Relaxed point defects in PrLuO3 (Pnma)

Each is one defect in a periodic cell, named by the atoms that it adds and removes. Nearby atoms may have rearranged, and its site needn't be the most stable one. Unless it was free, the lattice is the bulk crystal's, which may come from another functional.

One O vacancy (Lu16O47Pr16, charge +2), loosely relaxed in r2SCAN:
79
Lattice="0 0 11.5189 -6.0066 -8.343 5.7594 6.0066 -8.343 5.7594" pbc="T T T"
Lu -0.002 -0.006 0.009
Lu -2.991 -4.155 2.924
Pr -0.335 -2.046 3.015
O 1.187 -3.578 4.001
O -1.815 -3.553 4.654
O -0.338 -6.256 5.024
Lu -0.008 -4.163 5.754
Pr -2.677 -6.266 5.877
Pr 3.323 -6.262 5.863
O 0.353 -2.074 6.478
O 1.786 -7.765 6.89
O 1.794 -4.742 6.884
O -4.238 -7.691 6.998
O 4.773 -7.753 7.487
O -1.261 -7.727 7.507
O -1.258 -4.777 7.505
O -2.652 -10.486 7.837
O 3.341 -10.422 7.938
Lu -2.994 -8.571 8.533
Pr 0.33 -6.254 8.501
Lu 2.98 -8.321 8.626
Lu 2.985 -4.195 8.627
Pr -0.286 -10.492 8.739
Pr -0.286 -2.028 8.732
O 2.657 -6.257 9.382
O -4.797 -8.782 9.731
O 1.22 -11.944 9.813
O 1.179 -8.931 9.759
O 1.176 -3.59 9.757
O -1.804 -11.937 10.392
O -1.845 -8.886 10.354
O 4.212 -8.845 10.375
O -1.856 -3.646 10.365
O -0.422 -6.258 10.735
O -0.316 -14.6 10.804
Pr 2.659 -10.328 11.33
Lu 0.001 -12.512 11.535
Pr -3.312 -10.417 11.452
Lu -5.981 -8.319 11.53
Lu -0.012 -8.346 11.502
Lu -0.012 -4.171 11.504
Pr 3.358 -6.262 11.622
Pr -2.594 -6.257 11.848
O 0.327 -10.426 12.276
O 0.321 -2.092 12.271
O 1.812 -7.773 12.621
O 1.819 -4.738 12.616
O -4.169 -7.791 12.673
O 1.77 -13.182 12.766
O -1.23 -13.111 13.251
O 4.843 -7.78 13.292
O -1.216 -7.733 13.254
O -1.218 -4.787 13.255
O 3.355 -10.375 13.598
O -2.664 -10.439 13.697
Pr 0.235 -14.611 14.242
Lu 3.009 -12.287 14.296
Pr 0.348 -6.261 14.304
Lu -2.99 -8.358 14.442
Lu 3.002 -8.319 14.402
Lu 3.003 -4.195 14.402
Pr -0.336 -10.464 14.538
O -3.306 -6.256 15.113
O 2.668 -6.255 15.125
O 1.215 -12.053 15.503
O 1.184 -8.928 15.52
O -4.791 -8.916 15.564
O -1.804 -12.011 16.143
O 4.207 -8.928 16.142
O -1.812 -8.959 16.169
O -0.263 -14.597 16.54
Pr -3.351 -10.514 17.09
Pr 2.693 -10.432 17.209
Lu 0.024 -12.533 17.29
Lu -0.01 -8.349 17.277
O 0.353 -10.436 18.003
O 1.839 -13.063 18.431
O -1.16 -13.073 19.055
Pr 0.338 -14.601 20.073

One O vacancy (Lu16O47Pr16, charge +1, atomic moments summing to 0.4 μB), relaxed in r2SCAN:
79
Lattice="0 0 11.5189 -6.0066 -8.343 5.7594 6.0066 -8.343 5.7594" pbc="T T T"
Lu -0.002 -0.004 0.007
Lu -2.993 -4.171 2.903
Pr -0.338 -2.059 3.004
O 1.182 -3.592 3.993
O -1.811 -3.564 4.638
O -0.338 -6.256 5.016
Lu -0.003 -4.167 5.751
Pr -2.674 -6.259 5.888
Pr 3.332 -6.258 5.864
O 0.343 -2.079 6.482
O 1.8 -7.773 6.883
O -4.222 -7.727 6.947
O 1.807 -4.736 6.878
O 4.797 -7.767 7.505
O -1.229 -7.749 7.497
O -1.225 -4.755 7.5
O -2.665 -10.444 7.878
O 3.336 -10.426 7.924
Pr 0.316 -6.254 8.518
Lu -2.999 -8.468 8.586
Lu 2.987 -8.331 8.632
Lu 2.991 -4.186 8.633
Pr -0.309 -10.471 8.741
Pr -0.309 -2.05 8.738
O 2.651 -6.257 9.375
O -4.813 -8.841 9.742
O 1.204 -11.952 9.789
O 1.183 -8.932 9.762
O 1.179 -3.589 9.758
O -1.817 -11.946 10.4
O -1.827 -8.902 10.375
O 4.191 -8.864 10.394
O -1.834 -3.622 10.384
O -0.328 -14.602 10.795
O -0.358 -6.259 10.77
Pr -3.323 -10.426 11.437
Pr 2.661 -10.375 11.37
Lu -0.002 -12.514 11.53
Lu -5.992 -8.328 11.525
Lu -0.005 -8.347 11.51
Lu -0.005 -4.168 11.513
Pr 3.348 -6.259 11.613
Pr -2.624 -6.257 11.746
O 0.326 -10.429 12.265
O 0.326 -2.088 12.265
O 1.825 -7.785 12.624
O 1.828 -4.732 12.622
O 1.785 -13.136 12.712
O -4.173 -7.783 12.653
O -1.209 -13.099 13.267
O -1.205 -7.751 13.256
O 4.843 -7.79 13.296
O -1.204 -4.769 13.257
O 3.34 -10.415 13.641
O -2.67 -10.434 13.684
Pr 0.284 -14.607 14.261
Lu 3.004 -12.391 14.348
Pr 0.339 -6.261 14.292
Lu -2.994 -8.343 14.421
Lu 3.003 -8.332 14.401
Lu 3.002 -4.181 14.401
Pr -0.337 -10.449 14.523
O -3.323 -6.257 15.136
O 2.671 -6.256 15.122
O 1.196 -12.001 15.508
O -4.803 -8.911 15.546
O 1.18 -8.914 15.512
O -1.819 -11.992 16.158
O -1.809 -8.947 16.154
O 4.193 -8.915 16.154
O -0.301 -14.598 16.544
Pr -3.347 -10.478 17.127
Pr 2.682 -10.431 17.195
Lu 0.014 -12.526 17.284
Lu -0.004 -8.345 17.272
O 0.343 -10.432 18.004
O 1.836 -13.073 18.41
O -1.159 -13.061 19.06
Pr 0.339 -14.599 20.068

One Pr vacancy (Lu16O48Pr15, charge -3), loosely relaxed in r2SCAN:
79
Lattice="0 0 11.5189 -6.0066 -8.343 5.7594 6.0066 -8.343 5.7594" pbc="T T T"
Pr -0.352 -2.144 3.007
O 1.181 -3.699 4.003
O -1.788 -3.606 4.598
O -0.352 -6.257 5.028
Lu -0.004 -8.348 5.797
Pr -2.658 -6.261 5.839
Lu -0.004 -4.167 5.794
Pr 3.353 -6.27 5.961
O 0.35 -2.106 6.492
O -3.987 -8.011 6.637
O 1.712 -7.714 6.975
O 1.722 -4.797 6.963
O 4.586 -7.854 7.289
O -1.204 -7.798 7.536
O -1.203 -4.717 7.533
O 3.312 -10.451 7.927
O -2.703 -10.418 7.915
Pr 0.289 -6.256 8.538
Lu -2.973 -12.506 8.645
Lu -3.121 -8.287 8.628
Lu 3.015 -8.336 8.645
Pr -0.371 -10.434 8.74
Pr -0.373 -2.081 8.737
O -3.165 -6.256 9.366
O 2.638 -6.256 9.408
O 1.167 -11.949 9.72
O -4.76 -9.095 9.816
O 1.189 -8.943 9.794
O 1.183 -3.578 9.786
O -1.771 -11.862 10.347
O 4.22 -8.943 10.374
O -1.832 -8.846 10.4
O -1.838 -3.675 10.404
O -0.317 -14.601 10.696
O -0.262 -6.259 10.855
Pr 2.642 -10.502 11.425
Pr -3.298 -10.408 11.416
Lu 0.009 -16.619 11.546
Lu 0.011 -12.583 11.545
Lu 0.015 -8.365 11.53
Lu -5.983 -8.334 11.459
Lu 0.016 -4.151 11.528
Pr -2.618 -6.264 11.58
Pr 3.329 -6.263 11.597
O 0.307 -10.441 12.276
O 0.311 -2.078 12.272
O 2.024 -12.848 12.39
O -4.124 -7.807 12.581
O 1.842 -7.791 12.646
O 1.849 -4.72 12.637
O -1.422 -13.013 13.046
O -1.139 -7.802 13.321
O -1.138 -4.714 13.319
O 4.896 -7.933 13.35
O -2.693 -10.411 13.69
O 3.3 -10.443 13.674
Pr 0.382 -6.258 14.318
Lu 2.885 -12.572 14.383
Lu -2.992 -12.522 14.404
Lu 3.033 -8.352 14.406
Lu -3.027 -8.344 14.388
Pr -0.348 -10.366 14.531
O -3.351 -6.257 15.101
O 2.731 -6.256 15.112
O -4.841 -8.908 15.477
O 1.186 -8.819 15.528
O 1.248 -11.764 15.578
O -1.789 -11.917 16.136
O 4.242 -9.001 16.101
O -1.786 -8.907 16.116
O -0.38 -14.601 16.966
Lu 0.023 -12.525 17.221
Pr 2.707 -10.438 17.173
Pr -3.361 -10.35 17.187
O 0.349 -10.41 18.013
O 1.888 -13.051 18.336
O -1.109 -12.926 19.112
Pr 0.323 -14.602 19.937
Lu 2.98 -12.514 20.148

One Pr vacancy (Lu16O48Pr15, charge -2, atomic moments summing to 0.9 μB), relaxed in r2SCAN:
79
Lattice="0 0 11.5189 -6.0066 -8.343 5.7594 6.0066 -8.343 5.7594" pbc="T T T"
Pr -0.338 -2.137 3.007
O 1.179 -3.687 4.001
O -1.783 -3.584 4.593
O -0.345 -6.258 5.024
Lu -0.006 -8.347 5.787
Pr -2.651 -6.26 5.84
Lu -0.007 -4.167 5.783
Pr 3.315 -6.26 5.881
O 0.34 -2.107 6.497
O -3.983 -8.003 6.637
O 1.745 -7.727 6.94
O 1.755 -4.776 6.928
O 4.627 -7.773 7.325
O -1.196 -7.8 7.532
O -1.195 -4.714 7.53
O -2.709 -10.418 7.937
O 3.332 -10.416 7.912
Pr 0.269 -6.255 8.548
Lu -2.982 -12.505 8.645
Lu -3.122 -8.28 8.627
Pr -0.38 -10.442 8.733
Lu 2.98 -8.339 8.655
Lu 2.981 -4.176 8.655
Pr -0.381 -2.076 8.734
O -3.156 -6.257 9.374
O 2.623 -6.257 9.394
O 1.177 -11.936 9.727
O -4.764 -9.08 9.823
O 1.19 -8.94 9.786
O 1.184 -3.584 9.778
O -1.8 -11.924 10.406
O -1.825 -8.863 10.386
O 4.203 -8.911 10.378
O -1.829 -3.656 10.388
O -0.316 -14.602 10.685
O -0.266 -6.259 10.858
Pr 2.654 -10.49 11.438
Pr -3.321 -10.41 11.4
Lu 0.043 -16.609 11.518
Lu 0.043 -12.594 11.517
Lu 0.005 -8.374 11.526
Lu -5.99 -8.338 11.471
Lu 0.006 -4.143 11.525
Pr -2.624 -6.26 11.586
Pr 3.304 -6.259 11.586
O 0.304 -10.458 12.264
O 0.306 -2.06 12.263
O 2.025 -12.856 12.393
O -4.118 -7.822 12.58
O 1.842 -7.807 12.64
O 1.851 -4.701 12.632
O -1.376 -13.096 13.088
O -1.137 -7.817 13.32
O -1.136 -4.7 13.318
O 4.911 -7.965 13.384
O -2.673 -10.444 13.674
O 3.295 -10.443 13.694
Pr 0.365 -6.257 14.304
Lu 2.883 -12.579 14.384
Lu -3.016 -8.351 14.388
Lu 3.025 -8.354 14.403
Pr -0.335 -10.376 14.529
O -3.343 -6.258 15.092
O 2.716 -6.257 15.08
O -4.829 -8.923 15.486
O 1.186 -8.831 15.529
O 1.241 -11.779 15.582
O -1.804 -11.947 16.139
O -1.781 -8.929 16.113
O 4.211 -8.941 16.159
O -0.393 -14.6 17.035
Lu 0.016 -12.52 17.232
Pr -3.352 -10.368 17.201
Pr 2.685 -10.449 17.157
O 0.341 -10.407 18.016
O 1.892 -13.037 18.336
O -1.09 -12.887 19.149
Pr 0.33 -14.601 19.919
Lu 2.99 -12.51 20.146

One Lu vacancy (Lu15O48Pr16, charge -3), loosely relaxed in r2SCAN:
79
Lattice="0 0 11.5189 -6.0066 -8.343 5.7594 6.0066 -8.343 5.7594" pbc="T T T"
Pr -0.322 -2 2.829
O 1.18 -3.56 4.003
O -1.84 -3.638 4.666
O -0.334 -6.249 5.073
Pr -2.701 -6.265 5.809
Lu 0.016 -4.142 5.787
Lu 0 -0.002 5.76
Pr 3.561 -6.588 5.865
O 0.318 -2.074 6.563
O -3.983 -7.856 6.851
O 1.822 -7.89 6.913
O 1.821 -4.828 6.888
O -1.235 -4.817 7.477
O -1.071 -7.905 7.609
O 4.791 -7.891 7.686
O -2.695 -10.427 7.894
O 3.315 -10.436 7.979
Pr 0.361 -6.255 8.463
Lu -3.004 -4.174 8.637
Lu 3.003 -4.175 8.637
Pr -0.346 -10.431 8.699
Lu -2.956 -8.34 8.651
Lu 2.981 -8.347 8.717
Pr -0.369 -1.914 8.923
O -3.318 -6.257 9.363
O 2.625 -6.247 9.425
O -4.848 -8.872 9.719
O 1.176 -3.542 9.741
O 1.191 -11.937 9.777
O 1.159 -8.972 9.788
O -1.789 -11.817 10.339
O -1.828 -8.898 10.439
O -1.812 -3.615 10.408
O 4.098 -8.835 10.536
O -0.339 -6.289 10.716
O -0.348 -14.434 10.773
Pr 2.65 -10.454 11.427
Pr -3.372 -10.398 11.391
Lu -0.051 -12.462 11.538
Lu -0.001 -8.347 11.518
Lu 0.051 -4.233 11.498
Pr 3.372 -6.295 11.645
Pr -2.651 -6.237 11.612
O 0.338 -10.405 12.319
O 0.348 -2.26 12.262
O -4.101 -7.852 12.503
O 1.809 -13.08 12.628
O 1.828 -7.796 12.596
O 1.788 -4.876 12.697
O -1.158 -7.724 13.249
O -1.178 -13.153 13.294
O 4.847 -7.818 13.318
O -1.193 -4.758 13.258
O -2.627 -10.444 13.612
O 3.319 -10.434 13.673
Pr 0.369 -14.778 14.114
Lu -2.983 -8.342 14.318
Pr 0.345 -6.262 14.337
Lu 2.956 -8.351 14.385
Lu -3.002 -4.175 14.4
Lu 3.002 -4.174 14.398
Pr -0.361 -10.434 14.571
O -3.316 -6.255 15.06
O 2.695 -6.264 15.143
O -4.79 -8.803 15.352
O 1.067 -8.781 15.424
O 1.235 -11.871 15.56
O -1.823 -11.861 16.146
O -1.824 -8.8 16.123
O 3.982 -8.835 16.185
O -0.319 -14.617 16.474
Lu -0.019 -12.55 17.248
Pr 2.704 -10.425 17.228
Pr -3.561 -10.103 17.174
Lu 0 -8.344 17.278
O 0.334 -10.441 17.961
O 1.842 -13.046 18.368
O -1.179 -13.128 19.035
Pr 0.323 -14.689 20.205

One Lu vacancy (Lu15O48Pr16, charge -2, atomic moments summing to 0.9 μB), loosely relaxed in r2SCAN:
79
Lattice="0 0 11.5189 -6.0066 -8.343 5.7594 6.0066 -8.343 5.7594" pbc="T T T"
Pr -0.321 -2.004 2.834
O 1.178 -3.564 4.001
O -1.844 -3.649 4.67
O -0.338 -6.248 5.078
Pr -2.696 -6.254 5.803
Lu 0.016 -4.141 5.788
Lu 0 -0.002 5.759
Pr 3.541 -6.55 5.876
O 0.319 -2.073 6.561
O -3.984 -7.873 6.864
O 1.821 -7.886 6.915
O 1.824 -4.824 6.885
O -1.236 -4.814 7.477
O -1.082 -7.906 7.606
O 4.784 -7.887 7.678
O -2.695 -10.426 7.899
O 3.314 -10.435 7.979
Pr 0.36 -6.253 8.461
Lu -3.004 -4.174 8.639
Lu 3.003 -4.174 8.639
Pr -0.34 -10.441 8.694
Lu -2.954 -8.343 8.659
Lu 2.982 -8.347 8.718
Pr -0.353 -1.931 8.907
O -3.318 -6.263 9.355
O 2.626 -6.248 9.421
O -4.841 -8.875 9.722
O 1.178 -3.549 9.744
O 1.192 -11.938 9.781
O 1.157 -8.966 9.791
O -1.784 -11.823 10.341
O -1.82 -8.902 10.427
O -1.808 -3.616 10.407
O 4.098 -8.836 10.534
O -0.333 -6.292 10.723
O -0.346 -14.434 10.783
Pr 2.657 -10.46 11.424
Pr -3.38 -10.411 11.399
Lu -0.047 -12.459 11.542
Lu 0 -8.346 11.517
Lu 0.046 -4.235 11.495
Pr 3.378 -6.283 11.637
Pr -2.657 -6.228 11.61
O 0.333 -10.401 12.313
O 0.347 -2.26 12.253
O -4.1 -7.85 12.504
O 1.807 -13.077 12.631
O 1.819 -7.792 12.608
O 1.783 -4.87 12.696
O -1.158 -7.729 13.244
O -1.18 -13.146 13.292
O 4.841 -7.814 13.315
O -1.193 -4.757 13.256
O -2.627 -10.442 13.615
O 3.317 -10.428 13.681
Pr 0.353 -14.762 14.13
Lu -2.984 -8.344 14.319
Pr 0.34 -6.255 14.342
Lu 2.954 -8.348 14.377
Lu -3.003 -4.174 14.398
Lu 3.003 -4.175 14.398
Pr -0.362 -10.435 14.576
O -3.315 -6.256 15.057
O 2.694 -6.266 15.138
O -4.784 -8.807 15.359
O 1.078 -8.78 15.428
O 1.235 -11.874 15.558
O -1.822 -8.803 16.122
O -1.824 -11.866 16.151
O 3.982 -8.82 16.173
O -0.32 -14.617 16.477
Lu -0.016 -12.549 17.248
Pr 2.696 -10.441 17.235
Pr -3.54 -10.14 17.159
Lu 0 -8.345 17.278
O 0.338 -10.441 17.958
O 1.846 -13.038 18.365
O -1.177 -13.124 19.035
Pr 0.32 -14.684 20.202

One interstitial O atom (Lu16O49Pr16, charge -2), loosely relaxed in r2SCAN:
81
Lattice="0 0 11.5189 -6.0066 -8.343 5.7594 6.0066 -8.343 5.7594" pbc="T T T"
Lu -2.914 -4.091 2.848
Pr -0.228 -1.933 2.891
O 1.211 -3.517 4.036
O -1.547 -3.17 4.217
O -0.412 -6.181 5.052
Lu -0.017 -8.278 5.785
Pr -2.866 -6.43 5.771
Lu -0.248 -4.096 5.791
Pr 3.306 -6.147 5.875
O -2.419 -4.242 6.248
O 0.255 -2.002 6.523
O 1.868 -4.538 6.781
O -4.219 -8.055 6.898
O 1.77 -7.641 6.899
O 4.829 -7.868 7.522
O -1.245 -7.667 7.497
O 3.31 -10.379 7.78
O -2.705 -10.449 7.932
O -0.71 -4.402 8.033
Lu -2.961 -4.245 8.438
Lu 2.959 -8.378 8.592
Pr 0.365 -6.269 8.57
Lu -2.961 -8.357 8.677
Pr -0.347 -10.561 8.753
Pr -0.325 -2.184 8.802
O 2.682 -6.241 9.338
O -3.285 -6.281 9.353
O 1.162 -8.97 9.706
O 1.199 -12.08 9.758
O -4.83 -8.777 9.807
O 1.328 -3.561 9.913
O -1.848 -12.078 10.447
O -1.779 -9.068 10.376
O 4.121 -8.664 10.457
O -1.908 -3.792 10.476
O -0.33 -14.648 10.735
O -0.298 -6.347 10.814
Pr -3.418 -10.555 11.396
Pr 2.816 -10.435 11.434
Lu 0.01 -8.436 11.499
Lu 0.014 -4.224 11.524
Lu 0.025 -12.585 11.587
Pr 3.305 -6.341 11.587
Pr -2.667 -6.141 11.582
O 0.28 -2.142 12.144
O 0.429 -10.521 12.258
O 1.837 -7.855 12.626
O -4.212 -7.644 12.651
O 1.785 -4.841 12.689
O 1.464 -13.49 12.883
O -1.198 -4.858 13.229
O -1.276 -13.181 13.256
O -1.103 -7.924 13.318
O 4.792 -7.651 13.3
O -2.666 -10.414 13.636
O 3.322 -10.398 13.757
Lu -3.018 -8.34 14.329
Pr 0.311 -6.319 14.322
Pr 0.275 -14.704 14.373
Lu -3.001 -12.472 14.392
Lu 3.027 -8.323 14.416
Lu 2.957 -4.187 14.403
Pr -0.317 -10.362 14.494
O -3.299 -6.224 15.019
O 2.638 -6.249 15.147
O 1.209 -11.897 15.486
O -4.776 -8.897 15.526
O 1.137 -8.799 15.507
O -1.754 -11.813 16.084
O 4.195 -9.002 16.126
O -1.867 -8.785 16.171
O -0.348 -14.519 16.653
Pr 2.643 -10.523 17.071
Lu -0.019 -12.442 17.239
Pr -3.362 -10.355 17.165
Lu 5.951 -8.359 17.224
Lu -0.004 -16.64 17.348
O 0.297 -10.351 18.006
O 1.862 -12.917 18.338
O -1.12 -12.895 19.099
Pr 0.375 -14.48 20.027

One interstitial O atom (Lu16O49Pr16, charge -1, atomic moments summing to 0.9 μB), loosely relaxed in r2SCAN:
81
Lattice="0 0 11.5189 -6.0066 -8.343 5.7594 6.0066 -8.343 5.7594" pbc="T T T"
Pr -0.212 -1.943 2.865
Lu -2.938 -4.101 2.95
O 1.194 -3.543 4.04
O -1.563 -3.096 4.333
O -0.422 -6.17 5.07
Lu 0.01 -8.286 5.798
Pr -2.812 -6.541 5.765
O -2.61 -4.181 5.819
Lu -0.199 -4.085 5.768
Pr 3.33 -6.13 5.874
O 0.286 -2.007 6.535
O 1.854 -4.546 6.808
O -4.215 -8.064 6.906
O 1.782 -7.629 6.903
O 4.86 -7.893 7.534
O -1.215 -7.697 7.527
O -2.724 -10.456 7.943
O 3.338 -10.386 7.857
O -0.885 -4.442 7.865
Lu -3.003 -4.221 8.531
Lu 2.975 -8.344 8.596
Pr 0.366 -6.21 8.554
Pr -0.357 -10.53 8.733
Lu -2.959 -8.354 8.696
Pr -0.334 -2.204 8.795
O 2.683 -6.229 9.335
O -3.303 -6.279 9.387
O 1.085 -12.126 9.663
O 1.182 -8.975 9.728
O -4.841 -8.79 9.794
O 1.269 -3.643 9.852
O -1.779 -9.091 10.376
O -1.862 -12.132 10.474
O 4.117 -8.573 10.476
O -1.901 -3.8 10.48
O -0.309 -14.657 10.762
O -0.32 -6.336 10.804
Pr -3.397 -10.566 11.402
Pr 2.743 -10.22 11.46
Lu -0.025 -8.406 11.487
Lu 0.021 -4.244 11.548
Lu 0.067 -12.582 11.57
Pr 3.338 -6.345 11.589
Pr -2.683 -6.12 11.625
O 0.298 -2.159 12.138
O 0.409 -10.513 12.244
O 1.872 -7.922 12.59
O -4.211 -7.632 12.662
O 1.771 -4.875 12.706
O 1.617 -13.457 12.842
O -1.214 -13.168 13.268
O -1.109 -7.911 13.322
O 4.798 -7.662 13.305
O -1.197 -4.817 13.29
O -2.654 -10.421 13.641
O 3.324 -10.419 13.73
Lu -3.029 -8.354 14.328
Pr 0.312 -6.326 14.344
Pr 0.31 -14.71 14.358
Lu -2.97 -12.482 14.399
Lu 3.034 -8.33 14.434
Lu 2.958 -4.199 14.401
Pr -0.311 -10.352 14.485
O -3.308 -6.246 15.034
O 2.645 -6.263 15.153
O 1.225 -11.882 15.501
O -4.773 -8.945 15.529
O 1.125 -8.776 15.494
O -1.756 -11.805 16.093
O 4.202 -9.035 16.126
O -1.88 -8.761 16.198
O -0.307 -14.515 16.627
Lu -0.014 -12.444 17.24
Pr 2.672 -10.533 17.152
Pr -3.357 -10.363 17.173
Lu 5.957 -8.372 17.215
Lu 0.017 -16.638 17.353
O 0.313 -10.349 17.999
O 1.878 -12.881 18.375
O -1.157 -12.919 19.059
Pr 0.361 -14.466 20.035

One interstitial Pr atom (Lu16O48Pr17, charge +3), loosely relaxed in r2SCAN:
81
Lattice="0 0 11.5189 -6.0066 -8.343 5.7594 6.0066 -8.343 5.7594" pbc="T T T"
Lu 2.978 -4.155 2.903
Pr -0.353 -2.169 3.051
O 1.259 -3.509 4.092
O -1.776 -3.759 4.685
O 0.014 -6.258 5.133
Lu 0.132 -4.067 5.821
Pr 3.172 -6.256 5.871
Pr -2.006 -6.266 6.054
O 0.349 -2.04 6.535
O -4.193 -7.795 6.799
O 1.82 -7.789 6.986
O 1.82 -4.716 6.983
O 4.805 -7.738 7.536
O -1.102 -7.789 7.56
O -1.108 -4.736 7.559
O 3.343 -10.453 7.902
O -2.649 -10.398 7.889
Lu -3.033 -8.331 8.622
Pr 0.446 -6.256 8.601
Lu 3.022 -8.385 8.679
Pr -0.34 -10.429 8.769
Pr -0.339 -2.073 8.759
O -3.36 -6.259 9.31
O 2.728 -6.254 9.422
O -4.869 -8.855 9.706
O 1.221 -8.991 9.811
O 1.216 -3.512 9.808
O 1.135 -12.17 9.859
O -1.85 -11.762 10.373
O 4.219 -9.077 10.364
O -1.829 -8.796 10.382
O -1.847 -3.738 10.401
O -0.729 -14.608 10.511
O -0.257 -6.254 10.818
Pr 1.357 -14.593 10.919
Pr 2.685 -10.54 11.423
Pr -3.35 -10.256 11.411
Lu 5.943 -8.396 11.46
Lu 0.018 -8.324 11.526
Lu 0.02 -4.183 11.523
Lu -0.25 -12.232 11.637
Pr -2.632 -6.258 11.569
Pr 3.229 -6.265 11.7
O 0.33 -10.37 12.321
O 0.332 -2.137 12.315
O 1.798 -13.068 12.574
O -4.214 -7.787 12.601
O 1.745 -7.757 12.733
O 1.751 -4.755 12.725
O 4.716 -7.813 13.186
O -1.205 -13.109 13.3
O -1.202 -7.784 13.259
O -1.194 -4.71 13.268
O 3.358 -10.467 13.649
O -2.661 -10.405 13.659
Pr 0.313 -6.253 14.267
Pr 0.275 -14.595 14.423
Lu -2.99 -12.469 14.443
Lu 2.975 -12.527 14.382
Lu 2.976 -8.361 14.424
Lu -2.992 -8.34 14.362
Lu -2.996 -4.172 14.365
Pr -0.352 -10.35 14.578
O -3.147 -6.256 15.044
O 2.623 -6.258 15.106
O 1.132 -12.013 15.472
O 1.265 -9.017 15.613
O -4.876 -8.676 15.603
O -1.795 -11.778 16.133
O 4.163 -9.105 16.124
O -1.763 -8.753 16.197
O -0.366 -14.6 16.668
Lu -0.069 -12.461 17.231
Pr 2.656 -10.594 17.17
Pr -3.323 -10.297 17.187
Lu 0.141 -8.449 17.339
Lu 5.754 -8.614 17.389
O 0.351 -10.474 18.062
O 1.795 -13.074 18.361
O -1.293 -13.061 18.947
Pr 0.211 -14.611 19.612

One interstitial Pr atom (Lu16O48Pr17, charge +2, atomic moments summing to 0.7 μB), loosely relaxed in r2SCAN:
81
Lattice="0 0 11.5189 -6.0066 -8.343 5.7594 6.0066 -8.343 5.7594" pbc="T T T"
Pr -0.327 -2.144 3.028
O 1.277 -3.506 4.079
O -1.735 -3.759 4.656
O 0.274 -6.256 5.047
Pr -4.49 -6.252 5.303
Pr -1.827 -6.257 5.708
Pr 3.095 -6.262 5.834
Lu 0.145 -4.033 5.829
O 0.371 -2.032 6.555
O -4.474 -7.786 7.025
O 1.78 -7.778 7.018
O 1.779 -4.74 7.02
O -1.138 -7.763 7.505
O 4.699 -7.726 7.525
O -1.138 -4.748 7.51
O -2.661 -10.373 7.854
O 3.344 -10.446 7.907
Lu -3.021 -12.467 8.625
Lu -3.029 -8.274 8.589
Pr 0.381 -6.257 8.575
Lu -3.029 -4.24 8.593
Lu 2.992 -8.381 8.693
Pr -0.357 -10.453 8.779
Pr -0.356 -2.051 8.767
O -3.385 -6.258 9.388
O 2.673 -6.255 9.461
O 1.211 -9.041 9.821
O -4.821 -8.906 9.773
O 1.204 -3.467 9.818
O 1.178 -12.163 9.901
O -1.862 -11.763 10.339
O 4.217 -9.065 10.38
O -1.815 -8.801 10.352
O -1.842 -3.74 10.383
O -0.654 -14.602 10.659
O -0.274 -6.255 10.827
Pr 2.654 -10.544 11.396
Pr -3.339 -10.242 11.385
Lu 5.958 -8.377 11.474
Lu 0.008 -8.34 11.511
Lu 0.008 -4.17 11.51
Lu -0.286 -12.309 11.631
Pr -2.642 -6.256 11.601
Pr 3.266 -6.264 11.693
O 0.294 -10.394 12.29
O 0.301 -2.116 12.285
O -4.213 -7.778 12.618
O 1.773 -7.78 12.681
O 1.777 -4.735 12.677
O 1.522 -13.074 12.798
O 4.776 -7.837 13.244
O -1.312 -13.127 13.287
O -1.173 -7.802 13.267
O -1.159 -4.688 13.285
O 3.345 -10.492 13.619
O -2.662 -10.413 13.664
Pr 0.392 -6.256 14.186
Pr 0.222 -14.6 14.381
Lu 2.978 -8.394 14.387
Lu -2.99 -8.349 14.355
Lu -2.993 -4.161 14.362
Lu -3.018 -12.474 14.455
Pr -0.326 -10.378 14.553
O -3.122 -6.255 14.98
O 2.721 -6.259 15.006
O 1.181 -11.956 15.541
O 1.27 -9.011 15.595
O -4.842 -8.677 15.641
O -1.799 -11.795 16.15
O 4.145 -9.1 16.095
O -1.731 -8.755 16.163
O -0.385 -14.599 16.672
Pr 2.661 -10.602 17.149
Lu -0.052 -12.479 17.245
Pr -3.353 -10.296 17.156
Lu 0.142 -8.479 17.347
Lu 5.719 -8.543 17.384
O 0.363 -10.479 18.079
O 1.797 -13.076 18.381
O -1.231 -13.04 19.004
Pr 0.229 -14.612 19.746
